Relaxed surfaces of PrOs4Si2 (Cmmm)

Miller indices refer to the conventional cell with roughly a = 4.1 Å, b = 13.7 Å, c = 4.1 Å. A slab's termination, or an adsorbate's site, needn't be the most stable one. Unless it was free, the lattice is the bulk crystal's, which may come from another functional.

A (010) slab (16 Os, 4 Pr and 8 Si atoms), relaxed in r2SCAN:
28
Lattice="5.6496 0 0 0.0265 5.6495 0 0 0 29.804" pbc="T T F"
Pr 0 0 7.921
Si 2.825 0 8.932
Si 0.013 2.825 8.932
Os 1.405 1.399 10.538
Os 4.262 1.394 10.488
Os 1.414 4.255 10.488
Os 4.271 4.251 10.538
Os 2.838 2.825 12.15
Os 0 0 12.177
Os 2.825 0 12.227
Os 0.013 2.825 12.227
Si 4.236 1.42 13.646
Si 1.44 4.23 13.646
Pr 1.417 1.411 14.902
Pr 4.259 4.239 14.902
Si 4.236 1.42 16.158
Si 1.44 4.23 16.158
Os 0 0 17.627
Os 2.825 0 17.577
Os 0.013 2.825 17.577
Os 2.838 2.825 17.654
Os 1.405 1.399 19.266
Os 4.262 1.394 19.316
Os 1.414 4.255 19.316
Os 4.271 4.251 19.266
Si 2.825 0 20.872
Si 0.013 2.825 20.872
Pr 0 0 21.883

A (010) slab (8 Os, 2 Pr and 4 Si atoms), relaxed in r2SCAN with the first 5 atoms held:
14
Lattice="3.9855 0 0 0 4.0042 0 0 0 28.5595" pbc="T T F"
Os 0 0 12.178
Os 1.993 2.002 12.22
Si 1.993 0 13.657
Pr 0 2.002 14.902
Si 1.993 0 16.147
Pr 0 0 7.949
Si 1.993 2.002 8.988
Os 1.993 0 10.441
Os 0 2.002 10.493
Os 0 0 17.639
Os 1.993 2.002 17.567
Os 1.993 0 19.337
Os 0 2.002 19.278
Si 1.993 2.002 20.698
